Relaxed surfaces of SnSb4Se8 (F-43m)

Miller indices refer to the conventional cell with roughly a = 11.7 Å. A slab's termination, or an adsorbate's site, needn't be the most stable one. Unless it was free, the lattice is the bulk crystal's, which may come from another functional.

A (100) slab (8 Sb, 16 Se and 2 Sn atoms), relaxed in r2SCAN+rVV10:
26
Lattice="8.2615 0 0 0 8.2615 0 0 0 23.0458" pbc="T T F"
Se 2.097 0 7.057
Se 6.164 0 7.057
Se 2.134 4.131 7.234
Se 6.127 4.131 7.234
Sb 4.131 2.128 7.256
Sb 4.131 6.133 7.256
Sn 0 0 8.491
Se 4.131 2.117 9.864
Sb 2.138 4.131 9.875
Sb 6.124 4.131 9.875
Se 4.131 6.144 9.864
Se 0 2.045 10.036
Se 0 6.216 10.036
Se 2.085 4.131 13.01
Se 6.176 4.131 13.01
Se 2.014 0 13.182
Se 6.248 0 13.182
Sb 0 1.993 13.171
Sb 0 6.269 13.171
Sn 4.131 4.131 14.555
Sb 2.003 0 15.79
Sb 6.259 0 15.79
Se 0 1.997 15.811
Se 0 6.265 15.811
Se 4.131 2.034 15.989
Se 4.131 6.228 15.989

A (210) slab (16 Sb, 32 Se and 4 Sn atoms), relaxed in r2SCAN+rVV10:
52
Lattice="11.6835 0 0 -5.8417 13.0625 0 0 0 26.0406" pbc="T T F"
Se 1.356 9.847 7.097
Se -4.226 9.864 7.214
Sb 3.938 9.899 7.482
Sb -4.23 12.175 8.44
Se -1.51 12.516 8.373
Se 4.3 12.248 8.526
Sn -0.064 10.537 9.086
Sb 7.558 8.704 9.54
Se 1.519 2.033 9.715
Se -1.434 8.463 9.718
Se 4.282 8.637 9.732
Se 7.3 1.997 9.809
Sb 4.253 2.114 9.935
Se -4.364 11.01 10.822
Sb 4.343 11.025 10.921
Sb 7.317 4.421 11.01
Se -1.418 4.635 10.952
Se 4.44 4.577 11.122
Se 1.401 11.132 11.096
Sn 0.084 2.699 11.714
Se 4.441 0.829 12.183
Sb 7.237 0.859 12.166
Se 7.375 7.182 12.324
Se 10.303 0.718 12.354
Sb -1.377 7.031 12.515
Se 1.485 7.049 12.642
Se 7.327 3.401 13.398
Sb 4.465 3.419 13.526
Se 1.533 3.268 13.717
Se 4.462 9.732 13.687
Se -1.401 9.621 13.858
Sb 1.395 9.591 13.875
Sn 5.926 7.751 14.327
Se -1.402 5.873 14.919
Se 1.401 12.381 14.945
Sb 1.476 6.029 15.03
Se 4.424 5.815 15.089
Sb 4.343 12.488 15.119
Se -4.364 12.502 15.219
Sb -1.589 8.336 16.106
Se 1.458 8.453 16.231
Se 10.124 1.813 16.309
Se 4.408 1.987 16.323
Se 7.361 8.417 16.326
Sb 1.717 1.746 16.5
Sn -0.064 12.975 16.955
Se 4.3 11.265 17.515
Sb -4.23 11.338 17.601
Se -1.51 10.997 17.667
Sb 9.779 0.551 18.558
Se 1.616 0.586 18.827
Se 7.198 0.603 18.944

A (110) slab (12 Sb, 24 Se and 3 Sn atoms), relaxed in r2SCAN+rVV10:
39
Lattice="8.2615 0 0 0 11.6835 0 0 0 26.6768" pbc="T T F"
Se 0 10.307 7.048
Se 0 4.218 7.175
Sb 0 7.723 7.43
Sb 1.822 4.184 9.043
Sb 6.44 4.184 9.043
Se 2.131 1.465 9.104
Se 6.13 1.465 9.104
Sn 0 0.043 9.152
Se 1.91 7.372 9.161
Se 6.351 7.372 9.161
Se 0 4.359 10.958
Sb 0 7.354 11.054
Se 4.131 4.326 11.243
Se 0 10.268 11.246
Sb 4.131 1.432 11.435
Se 4.131 10.262 11.384
Se 2.163 1.384 13.338
Se 6.098 1.384 13.338
Sn 4.131 5.749 13.338
Se 2.064 7.228 13.338
Se 6.197 7.228 13.338
Sb 2.263 10.289 13.338
Sb 5.998 10.289 13.338
Sb 4.131 1.432 15.242
Se 4.131 10.262 15.293
Se 4.131 4.326 15.434
Se 0 10.268 15.431
Sb 0 7.354 15.623
Se 0 4.359 15.718
Sn 0 0.043 17.525
Se 1.91 7.372 17.515
Se 6.351 7.372 17.515
Se 2.131 1.465 17.573
Se 6.13 1.465 17.573
Sb 1.822 4.184 17.634
Sb 6.44 4.184 17.634
Sb 0 7.723 19.247
Se 0 4.218 19.502
Se 0 10.307 19.629

A (311) slab (12 Sb, 24 Se and 3 Sn atoms), relaxed in r2SCAN+rVV10 with the first 19 atoms held:
39
Lattice="8.2615 0 0 -4.1307 13.7001 0 0 0 25.5707" pbc="T T F"
Sb 0 8.808 10.663
Sn 4.131 6.227 10.944
Se 0 3.68 11.286
Se 4.131 3.734 11.385
Se -1.972 10.558 11.444
Se 1.972 10.558 11.444
Sb 0 12.275 12.297
Se 2.068 0.623 13.145
Se 6.194 0.623 13.145
Se 4.131 7.474 13.149
Se 0 7.585 13.126
Sb -1.917 9.386 13.932
Sb 1.917 9.386 13.932
Sb 4.131 2.581 14.185
Sn 0 0 14.467
Se 0 11.153 14.808
Se 4.131 11.206 14.908
Se 2.158 4.331 14.967
Se 6.103 4.331 14.967
Sb 0 1.432 7.358
Se 1.973 3.013 7.953
Se 6.288 3.013 7.953
Sb 0 4.922 9.079
Se 0 0.062 9.599
Se -2.053 6.864 9.611
Se 2.053 6.864 9.611
Se 4.131 0.015 9.691
Sb 2.085 1.786 10.435
Sb 6.176 1.786 10.435
Sb 4.131 6.171 15.877
Se 4.131 1.337 16.555
Se 0 1.294 16.658
Se -2.132 8.231 16.743
Se 2.132 8.231 16.743
Sn 0 7.033 16.983
Sb 2.165 3.141 17.326
Sb 6.097 3.141 17.326
Se 4.131 4.935 18.25
Se 0 4.97 18.308
